Relaxed structures: Cmcm Hf3AlN(001) on P63/mmc Ru(10-10)

5 cells of Hf3AlN(001) on 8 of Ru(10-10), with [5-10] along [1-21-3]; the film is strained by +3.6% and −4.7% in the plane and +0.1% along its normal. The learned potential PET-MAD placed the film on the substrate, for up to three pairs of terminations. DFT then relaxed up to 6 Å on each side of the interface, with the rest of the substrate held and the rest of the film rigid, and the same atoms of each slab alone.

The interface (15 Al, 45 Hf, 15 N and 80 Ru atoms), relaxed in r2SCAN+rVV10:
155
Lattice="5.3983 8.5338 0 -5.3983 8.5338 0 0 0 38.4" pbc="T T F"
Ru 0.001 3.196 7.594
Ru -2.698 7.463 7.594
Ru 0.001 7.463 7.594
Ru 2.7 7.463 7.594
Ru -2.698 11.73 7.594
Ru 0.001 11.73 7.594
Ru 2.7 11.73 7.594
Ru 0.001 15.996 7.594
Ru -1.348 5.33 8.256
Ru 1.352 5.33 8.256
Ru -4.047 9.597 8.256
Ru -1.348 9.597 8.256
Ru 1.352 9.597 8.256
Ru 4.051 9.597 8.256
Ru -1.348 13.864 8.256
Ru 1.352 13.864 8.256
Ru -1.35 3.199 9.779
Ru 1.349 3.199 9.779
Ru -4.05 7.466 9.779
Ru -1.35 7.466 9.779
Ru 1.349 7.466 9.779
Ru 4.048 7.466 9.779
Ru -1.35 11.732 9.779
Ru 1.349 11.732 9.779
Ru 0 1.065 10.549
Ru -2.699 5.331 10.549
Ru 0 5.332 10.549
Ru 2.699 5.332 10.549
Ru -2.699 9.598 10.549
Ru 0 9.598 10.549
Ru 2.699 9.598 10.549
Ru 0 13.865 10.549
Ru -0.001 3.2 12.133
Ru -2.7 7.466 12.133
Ru -0.001 7.466 12.133
Ru 2.698 7.466 12.133
Ru -2.7 11.733 12.133
Ru -0.001 11.733 12.133
Ru 2.698 11.733 12.133
Ru -0.001 16 12.133
Ru -1.36 5.342 12.886
Ru 1.354 5.33 12.912
Ru -4.044 9.602 12.912
Ru -1.351 9.605 12.895
Ru 1.346 9.596 12.905
Ru 4.038 9.591 12.885
Ru -1.351 13.861 12.895
Ru 1.346 13.87 12.906
Ru -1.355 3.199 14.409
Ru 1.365 3.198 14.483
Ru -4.05 7.472 14.475
Ru -1.352 7.476 14.458
Ru 1.347 7.459 14.473
Ru 4.045 7.455 14.455
Ru -1.34 11.732 14.5
Ru 1.34 11.733 14.467
Ru -0.026 1.07 15.195
Ru -2.673 5.336 15.198
Ru -0.026 5.327 15.197
Ru 2.708 5.327 15.244
Ru -2.691 9.604 15.245
Ru -0.01 9.599 15.247
Ru 2.726 9.595 15.195
Ru -0.012 13.866 15.248
Ru 2.733 11.731 16.642
Ru -0.027 3.197 16.677
Ru -0.021 7.423 16.716
Ru -0.021 16.041 16.713
Ru -2.7 7.443 16.76
Ru 2.698 7.486 16.75
Ru -2.648 11.733 16.836
Ru -0.042 11.732 16.822
Ru 1.335 5.297 17.465
Ru -4.065 9.633 17.462
Ru 1.385 9.613 17.493
Ru 1.381 13.85 17.493
Ru -1.335 9.46 17.602
Ru -1.336 14.008 17.609
Ru -1.323 5.231 17.744
Ru 4.077 9.693 17.748
Al 2.587 11.717 19.088
Hf 0.19 3.184 19.318
Al -2.779 6.654 19.275
Al 2.625 8.232 19.258
Hf 0.192 6.743 19.397
Hf 0.2 16.687 19.389
Al 2.599 4.708 19.478
Al -2.801 10.182 19.484
Hf 0.179 10.103 19.637
Hf 0.174 13.318 19.633
Hf -1.658 4.88 21.228
Hf 3.74 10.009 21.219
Hf 3.757 6.585 21.358
Hf -1.641 8.307 21.363
Hf -1.622 11.713 21.534
N -0.264 3.178 21.61
N -0.242 6.587 21.678
N 5.155 8.304 21.671
N -0.222 10.002 21.831
N -0.222 13.424 21.828
Hf 1.141 4.88 22.006
Hf 1.181 8.281 22.021
Hf -4.259 10.01 22.006
Hf 1.18 15.143 22.019
Hf 1.206 11.713 22.073
Hf -0.728 3.178 23.88
Al -2.925 4.9 23.9
Hf -0.718 6.586 23.9
Al 2.448 6.591 23.9
Al -2.951 8.299 23.9
Hf 4.679 8.304 23.898
Al 2.474 9.99 23.899
Al -2.981 11.712 23.928
Hf -0.725 9.987 23.952
Hf -0.724 13.438 23.951
Hf 1.168 4.886 25.745
Hf 1.168 8.299 25.745
Hf -4.23 10.006 25.745
Hf 1.168 11.713 25.745
Hf 1.168 15.126 25.745
N -0.231 3.177 26.126
N -0.231 6.591 26.126
N 5.167 8.297 26.126
N -0.231 10.004 26.126
N -0.231 13.418 26.126
Hf -1.633 4.885 26.499
Hf 3.765 6.592 26.499
Hf -1.633 8.299 26.499
Hf 3.765 10.006 26.499
Hf -1.634 11.713 26.499
Hf 0.267 3.18 28.314
Al 2.501 4.884 28.346
Al -2.897 6.591 28.346
Hf 0.268 6.593 28.314
Hf -5.131 8.3 28.314
Al 2.501 8.297 28.346
Al -2.897 10.004 28.346
Hf 0.268 10.007 28.314
Al 2.501 11.711 28.346
Hf 0.267 13.42 28.314
Hf -1.605 4.887 30.164
Hf 3.794 6.594 30.164
Hf -1.605 8.301 30.164
Hf 3.794 10.008 30.164
Hf -1.605 11.714 30.164
N -0.143 3.176 30.625
N -0.143 6.59 30.625
N -0.143 10.003 30.625
N -0.143 13.417 30.625
N -0.143 16.83 30.625
Hf 1.193 4.882 30.83
Hf 1.193 8.295 30.83
Hf -4.205 10.002 30.83
Hf 1.193 11.709 30.83
Hf 1.193 15.122 30.83

The strained slab of Cmcm Hf3AlN(001) alone (15 Al, 45 Hf and 15 N atoms), relaxed in r2SCAN+rVV10:
75
Lattice="5.3983 8.5338 0 -5.3983 8.5338 0 0 0 25.6" pbc="T T F"
Al 2.494 4.873 7.047
Al -2.905 6.58 7.047
Al 2.493 8.29 7.047
Al -2.905 9.999 7.047
Al 2.494 11.704 7.047
Hf 0.211 3.17 7.354
Hf 0.212 6.581 7.353
Hf -5.186 8.289 7.353
Hf 0.212 9.998 7.353
Hf 0.211 13.409 7.354
Hf -1.681 4.876 9.019
Hf 3.717 6.583 9.017
Hf -1.682 8.289 9.016
Hf 3.717 9.996 9.017
Hf -1.681 11.703 9.019
N -0.243 3.169 9.454
N -0.243 6.583 9.454
N 5.155 8.289 9.454
N -0.243 9.996 9.454
N -0.243 13.41 9.454
Hf 1.154 4.876 9.817
Hf 1.154 8.289 9.816
Hf -4.244 9.996 9.816
Hf 1.154 11.703 9.817
Hf 1.154 15.116 9.816
Hf -0.728 3.169 11.636
Al -2.938 4.876 11.639
Hf -0.728 6.583 11.636
Al 2.461 6.583 11.639
Al -2.937 8.289 11.639
Hf 4.67 8.289 11.636
Hf -0.728 9.996 11.636
Al 2.461 9.996 11.639
Al -2.938 11.703 11.639
Hf -0.728 13.41 11.636
Hf 1.159 4.876 13.466
Hf 1.159 8.29 13.466
Hf -4.239 9.996 13.466
Hf 1.159 11.703 13.466
Hf 1.159 15.117 13.466
N -0.24 3.168 13.848
N -0.241 6.581 13.848
N 5.158 8.288 13.848
N -0.24 9.995 13.848
N -0.241 13.408 13.848
Hf -1.643 4.876 14.22
Hf 3.756 6.583 14.22
Hf -1.643 8.29 14.22
Hf 3.756 9.996 14.22
Hf -1.643 11.703 14.22
Hf 0.258 3.17 16.035
Hf 0.258 6.584 16.035
Hf -5.14 8.29 16.035
Hf 0.258 9.997 16.035
Hf 0.258 13.411 16.035
Al 2.492 4.874 16.067
Al -2.906 6.581 16.067
Al 2.492 8.288 16.067
Al -2.906 9.995 16.067
Al 2.492 11.701 16.067
Hf -1.614 4.878 17.885
Hf 3.785 6.585 17.885
Hf -1.614 8.291 17.885
Hf 3.785 9.998 17.885
Hf -1.614 11.705 17.885
N -0.152 3.167 18.346
N -0.152 6.58 18.346
N -0.152 9.994 18.346
N -0.152 13.408 18.346
N -0.152 16.821 18.346
Hf 1.184 4.872 18.552
Hf 1.184 8.286 18.552
Hf -4.215 9.993 18.552
Hf 1.184 11.699 18.552
Hf 1.184 15.113 18.552

The interface (15 Al, 45 Hf, 15 N and 80 Ru atoms), relaxed in r2SCAN+rVV10:
155
Lattice="5.3983 8.5338 0 -5.3983 8.5338 0 0 0 38.4" pbc="T T F"
Ru 0.001 3.196 7.492
Ru -2.698 7.463 7.492
Ru 0.001 7.463 7.492
Ru 2.7 7.463 7.492
Ru -2.698 11.73 7.492
Ru 0.001 11.73 7.492
Ru 2.7 11.73 7.492
Ru 0.001 15.996 7.492
Ru -1.348 5.33 8.153
Ru 1.352 5.33 8.153
Ru -4.047 9.597 8.153
Ru -1.348 9.597 8.153
Ru 1.352 9.597 8.153
Ru 4.051 9.597 8.153
Ru -1.348 13.864 8.153
Ru 1.352 13.864 8.153
Ru -1.35 3.199 9.677
Ru 1.349 3.199 9.677
Ru -4.05 7.466 9.677
Ru -1.35 7.466 9.677
Ru 1.349 7.466 9.677
Ru 4.048 7.466 9.677
Ru -1.35 11.732 9.677
Ru 1.349 11.732 9.677
Ru 0 1.065 10.447
Ru -2.699 5.331 10.447
Ru 0 5.332 10.447
Ru 2.699 5.332 10.447
Ru -2.699 9.598 10.447
Ru 0 9.598 10.447
Ru 2.699 9.598 10.447
Ru 0 13.865 10.447
Ru -0.001 3.2 12.031
Ru -2.7 7.466 12.031
Ru -0.001 7.466 12.031
Ru 2.698 7.466 12.031
Ru -2.7 11.733 12.031
Ru -0.001 11.733 12.031
Ru 2.698 11.733 12.031
Ru -0.001 16 12.031
Ru -1.351 5.335 12.811
Ru 1.346 5.332 12.785
Ru -4.049 9.598 12.792
Ru -1.353 9.599 12.799
Ru 1.35 9.599 12.773
Ru 4.043 9.597 12.804
Ru -1.349 13.857 12.814
Ru 1.345 13.863 12.784
Ru -4.04 7.445 14.347
Ru -1.358 3.201 14.352
Ru 1.362 3.209 14.351
Ru -1.346 7.459 14.384
Ru 1.348 7.453 14.355
Ru 4.039 7.453 14.356
Ru -1.34 11.729 14.401
Ru 1.344 11.737 14.366
Ru -0.014 1.063 15.094
Ru -2.687 5.314 15.134
Ru -0.019 5.323 15.14
Ru 2.711 5.335 15.134
Ru -2.714 9.597 15.072
Ru 0.019 9.596 15.107
Ru 2.715 9.598 15.109
Ru -0.018 13.856 15.155
Ru 0.026 3.171 16.569
Ru -0.015 7.444 16.645
Ru 2.669 7.484 16.647
Ru 0.024 16.019 16.565
Ru -2.708 7.429 16.69
Ru -2.686 11.74 16.704
Ru -0.014 11.724 16.701
Ru 2.678 11.697 16.654
Ru -1.399 9.544 17.263
Ru -3.993 9.598 17.446
Ru 1.398 9.569 17.448
Ru -1.405 5.209 17.507
Ru 1.379 5.294 17.466
Ru 4.035 9.589 17.53
Ru 1.377 13.881 17.473
Ru -1.406 14 17.486
Hf 0.02 2.963 19.159
Hf 0.028 16.32 19.155
Hf -0.023 6.465 19.312
Hf -0.038 12.908 19.381
Hf -0.095 9.711 19.463
Hf 2.572 11.383 19.54
Hf 2.593 7.969 19.613
N -1.37 4.626 19.687
N 4.045 9.671 19.679
N -1.384 14.698 19.691
Hf 2.545 4.543 19.874
Hf -2.831 6.26 19.855
N -1.455 7.994 19.917
Hf -2.895 9.672 19.896
N -1.479 11.366 19.942
Al 1.261 2.849 21.848
Al 1.328 6.287 21.826
Al -4.128 7.943 21.843
Al 1.368 9.675 21.812
Hf 4.411 9.664 21.788
Al 1.339 13.056 21.833
Hf -0.967 4.573 21.852
Hf -0.971 14.769 21.875
Hf -0.949 7.978 21.972
Hf -0.958 11.366 21.984
Hf 2.556 4.554 23.702
Hf -2.836 6.248 23.706
Hf 2.574 7.968 23.718
Hf -2.853 9.666 23.708
Hf 2.578 11.37 23.725
N -1.434 4.547 24.107
N -1.434 7.961 24.107
N 3.964 9.668 24.107
N -1.434 11.374 24.107
N -1.434 14.788 24.107
Hf -0.034 2.843 24.491
Hf -0.034 6.257 24.491
Hf -0.034 9.67 24.491
Hf -0.034 13.084 24.491
Hf -0.034 16.497 24.491
Hf -1.927 4.551 26.311
Al 1.266 4.55 26.302
Hf 3.472 6.258 26.311
Hf -1.927 7.965 26.311
Al 1.266 7.964 26.302
Al -4.132 9.671 26.302
Hf 3.472 9.672 26.311
Hf -1.927 11.378 26.311
Al 1.266 11.377 26.302
Al 1.266 14.791 26.302
Hf -0.027 2.844 28.122
Hf -0.027 6.258 28.122
Hf -0.027 9.671 28.122
Hf -0.027 13.085 28.122
Hf -0.027 16.498 28.122
N -1.426 4.551 28.478
N -1.426 7.965 28.478
N 3.972 9.671 28.478
N -1.426 11.378 28.478
N -1.426 14.792 28.478
Hf 2.558 4.55 28.911
Hf -2.841 6.257 28.911
Hf 2.558 7.964 28.911
Hf -2.841 9.671 28.911
Hf 2.558 11.377 28.911
Hf -0.917 4.55 30.585
Hf -0.917 7.963 30.585
Hf 4.482 9.67 30.585
Hf -0.917 11.377 30.585
Hf -0.917 14.79 30.585
Al 1.366 2.841 30.902
Al 1.366 6.255 30.902
Al -4.033 7.962 30.902
Al 1.366 9.668 30.902
Al 1.366 13.082 30.902

The strained slab of Cmcm Hf3AlN(001) alone (15 Al, 45 Hf and 15 N atoms), relaxed in r2SCAN+rVV10:
75
Lattice="5.3983 8.5338 0 -5.3983 8.5338 0 0 0 25.6" pbc="T T F"
Hf 0.038 2.801 7.013
Hf 0.038 6.214 7.013
Hf 0.037 9.628 7.013
Hf 0.037 13.042 7.013
Hf 0.037 16.455 7.013
N -1.327 4.508 7.244
N -1.327 7.921 7.244
N 4.071 9.628 7.244
N -1.327 11.335 7.244
N -1.327 14.749 7.244
Hf 2.628 4.508 7.713
Hf -2.77 6.215 7.713
Hf 2.628 7.922 7.713
Hf -2.77 9.629 7.713
Hf 2.629 11.335 7.713
Al 1.308 2.801 9.527
Al 1.308 6.215 9.527
Al -4.091 7.922 9.527
Al 1.308 9.629 9.527
Al 1.308 13.042 9.527
Hf -0.925 4.508 9.561
Hf -0.925 7.922 9.561
Hf 4.473 9.629 9.561
Hf -0.925 11.335 9.561
Hf -0.925 14.749 9.561
Hf 2.559 4.508 11.376
Hf -2.84 6.215 11.376
Hf 2.559 7.921 11.376
Hf -2.84 9.628 11.376
Hf 2.559 11.335 11.376
N -1.435 4.507 11.756
N -1.435 7.921 11.756
N 3.963 9.628 11.756
N -1.435 11.334 11.756
N -1.435 14.748 11.756
Hf -0.034 2.803 12.14
Hf -0.035 6.216 12.14
Hf -0.034 9.63 12.14
Hf -0.035 13.044 12.14
Hf -0.035 16.457 12.14
Hf -1.927 4.511 13.96
Al 1.265 4.51 13.951
Hf 3.471 6.218 13.96
Hf -1.927 7.925 13.96
Al 1.265 7.924 13.951
Al -4.133 9.63 13.951
Hf 3.471 9.632 13.96
Hf -1.927 11.338 13.96
Al 1.265 11.337 13.951
Al 1.265 14.751 13.951
Hf -0.028 2.804 15.772
Hf -0.028 6.218 15.772
Hf -0.028 9.631 15.772
Hf -0.028 13.045 15.772
Hf -0.028 16.458 15.772
N -1.427 4.511 16.127
N -1.427 7.925 16.127
N 3.971 9.631 16.127
N -1.427 11.338 16.127
N -1.427 14.751 16.127
Hf 2.557 4.51 16.56
Hf -2.841 6.217 16.56
Hf 2.557 7.924 16.56
Hf -2.841 9.631 16.56
Hf 2.557 11.337 16.56
Hf -0.917 4.51 18.234
Hf -0.917 7.923 18.234
Hf 4.481 9.63 18.234
Hf -0.917 11.337 18.234
Hf -0.917 14.75 18.234
Al 1.365 2.801 18.551
Al 1.365 6.215 18.551
Al -4.033 7.922 18.551
Al 1.365 9.628 18.551
Al 1.365 13.042 18.551
